Relaxed point defects in Ca3Cd8 (Immm)

Each is one defect in a periodic cell, named by the atoms that it adds and removes. Nearby atoms may have rearranged, and its site needn't be the most stable one. Unless it was free, the lattice is the bulk crystal's, which may come from another functional.

One Ca vacancy (Ca17Cd48), relaxed in r2SCAN:
65
Lattice="-3.6028 9.8486 0 10.8085 0 0 19.8156 7.3865 -15.4698" pbc="T T T"
Ca 27.039 12.45 -15.463
Ca 23.412 17.217 -15.468
Ca 23.448 7.513 -15.381
Ca 19.806 12.259 -15.367
Cd 17.975 9.826 -14.042
Cd 21.532 9.846 -14.035
Cd 25.356 9.877 -14.021
Cd 18.157 14.769 -14.024
Cd 21.632 14.782 -14.008
Cd 25.052 14.758 -14.027
Cd 18.04 7.385 -12.613
Cd 21.524 7.378 -12.637
Cd 25.293 7.392 -12.581
Cd 14.336 12.308 -12.592
Cd 17.969 12.28 -12.595
Cd 21.732 12.327 -12.602
Ca 23.417 9.798 -11.208
Ca 19.824 9.917 -11.163
Ca 16.202 14.714 -11.226
Ca 19.815 14.751 -11.112
Ca 16.216 9.82 -11.034
Ca 12.618 14.835 -11.039
Cd 21.55 7.373 -9.804
Cd 14.33 7.371 -9.711
Cd 18.179 7.404 -9.748
Cd 10.878 12.346 -9.739
Cd 14.36 12.295 -9.727
Cd 17.999 12.276 -9.726
Cd 10.693 4.908 -8.269
Cd 10.854 9.851 -8.291
Cd 18.144 4.934 -8.216
Cd 14.25 9.824 -8.177
Cd 14.35 4.962 -8.058
Cd 18.117 9.821 -8.089
Cd 16.274 7.39 -7.369
Cd 12.44 7.381 -7.256
Cd 16.21 12.247 -7.285
Cd 9.037 12.327 -7.29
Cd 9.13 7.39 -7.186
Cd 12.578 12.371 -7.241
Cd 5.233 9.767 -5.761
Cd 9.058 4.898 -5.689
Cd 12.245 4.939 -5.714
Cd 16.425 5.009 -5.745
Cd 9.333 9.855 -5.706
Cd 12.477 9.856 -5.689
Ca 10.807 2.216 -4.367
Ca 7.202 2.452 -4.391
Ca 14.264 7.247 -4.382
Ca 14.399 2.735 -4.312
Ca 7.35 7.529 -4.284
Cd 9.07 4.906 -2.867
Cd 5.638 4.971 -2.899
Cd 12.21 4.957 -2.879
Cd 5.166 9.811 -2.904
Cd 1.749 9.869 -2.865
Cd 9.385 9.859 -2.882
Cd 5.249 7.377 -1.462
Cd 9.327 7.389 -1.462
Cd 8.996 2.427 -1.442
Cd 1.688 2.458 -1.448
Cd 5.569 2.508 -1.443
Cd 1.711 7.398 -1.419
Ca 3.587 4.861 -0.102
Ca 7.216 9.718 -0.11

One Cd vacancy (Ca18Cd47), relaxed in r2SCAN:
65
Lattice="-3.6028 9.8486 0 10.8085 0 0 19.8156 7.3865 -15.4698" pbc="T T T"
Ca 23.43 7.386 -15.449
Ca 27.011 12.362 -15.441
Cd 21.65 9.849 -14.032
Cd 25.222 9.843 -14.021
Cd 17.955 9.851 -14.045
Cd 18.086 14.776 -14.032
Cd 21.612 14.773 -14.015
Cd 25.13 14.762 -14.029
Cd 17.98 7.386 -12.61
Cd 21.624 7.383 -12.598
Cd 25.229 7.386 -12.561
Cd 14.328 12.292 -12.582
Cd 18.06 12.314 -12.609
Cd 21.644 12.322 -12.586
Ca 19.815 9.873 -11.212
Ca 16.21 14.721 -11.216
Ca 12.595 9.808 -11.053
Ca 16.223 9.842 -11.086
Ca 12.619 14.787 -11.053
Ca 19.807 14.812 -11.067
Cd 14.444 7.388 -9.684
Cd 18.167 7.375 -9.735
Cd 21.441 7.388 -9.72
Cd 10.792 12.328 -9.719
Cd 14.422 12.279 -9.718
Cd 18.029 12.31 -9.746
Cd 18.163 4.933 -8.205
Cd 10.666 4.957 -8.196
Cd 10.646 9.83 -8.194
Cd 18.151 9.808 -8.209
Cd 14.411 4.942 -8.097
Cd 14.419 9.827 -8.103
Cd 12.486 7.386 -7.356
Cd 16.368 7.391 -7.334
Cd 12.613 12.315 -7.317
Cd 16.271 12.267 -7.275
Cd 8.951 12.359 -7.27
Cd 16.377 4.946 -5.759
Cd 12.457 9.836 -5.766
Cd 8.992 4.924 -5.743
Cd 12.466 4.953 -5.74
Cd 5.54 9.826 -5.74
Cd 8.996 9.86 -5.743
Ca 14.412 7.383 -4.461
Ca 7.197 2.381 -4.401
Ca 14.421 2.556 -4.403
Ca 10.807 2.461 -4.263
Ca 7.203 7.424 -4.275
Ca 10.812 7.362 -4.322
Cd 5.441 4.925 -2.888
Cd 8.942 4.935 -2.885
Cd 12.651 4.944 -2.878
Cd 5.343 9.833 -2.875
Cd 9.107 9.848 -2.895
Cd 1.766 9.85 -2.895
Cd 1.902 2.461 -1.457
Cd 5.426 2.467 -1.453
Cd 8.896 2.466 -1.457
Cd 1.827 7.396 -1.442
Cd 5.342 7.381 -1.445
Cd 9.063 7.392 -1.429
Ca 7.191 0.006 0
Ca 0.003 4.877 -0.028
Ca 3.606 4.91 -0.013
Ca 7.202 9.854 -0.031
